Relaxed crystal structures

Fe3V2O10 (P-1), relaxed in r2SCAN+U:
{"group": "P-1", "cell": {"a": 5.131, "b": 5.089, "c": 7.839, "alpha": 69.47, "beta": 71.09, "gamma": 81.45}, "sites": [["Fe", "1a", 0, 0, 0], ["Fe", "2i", 0.3976, -0.0137, 0.2137], ["V", "2i", 0.7778, 0.3651, 0.3141], ["O", "2i", 0.6878, 0.1803, 0.9592], ["O", "2i", 0.0499, 0.2147, 0.1727], ["O", "2i", 0.491, 0.2447, 0.319], ["O", "2i", 0.7947, 0.2657, 0.5384], ["O", "2i", 0.7559, 0.7403, 0.2184]]}

FeV2O7 (C2/c), relaxed in r2SCAN+U:
{"group": "C2/c", "cell": {"a": 5.176, "b": 8.688, "c": 13.766, "beta": 92.6}, "sites": [["Fe", "4a", 0, 0, 0], ["V", "8f", 0.0015, 0.3296, 0.3781], ["O", "4e", 0, 0.321, 0.25], ["O", "8f", 0.1163, 0.1579, 0.0789], ["O", "8f", 0.1887, 0.4693, 0.0883], ["O", "8f", 0.1896, 0.1389, 0.5773]]}

Fe3Mo2O10 (P-1), relaxed in r2SCAN+U:
{"group": "P-1", "cell": {"a": 5.384, "b": 5.287, "c": 8.074, "alpha": 69.29, "beta": 71.46, "gamma": 80.17}, "sites": [["Fe", "1a", 0, 0, 0], ["Fe", "2i", 0.4111, 0.9883, 0.1903], ["Mo", "2i", 0.7751, 0.3507, 0.3231], ["O", "2i", 0.6688, 0.1726, 0.9643], ["O", "2i", 0.06, 0.223, 0.1809], ["O", "2i", 0.5006, 0.2202, 0.3197], ["O", "2i", 0.7858, 0.2498, 0.5534], ["O", "2i", 0.7407, 0.7129, 0.2366]]}
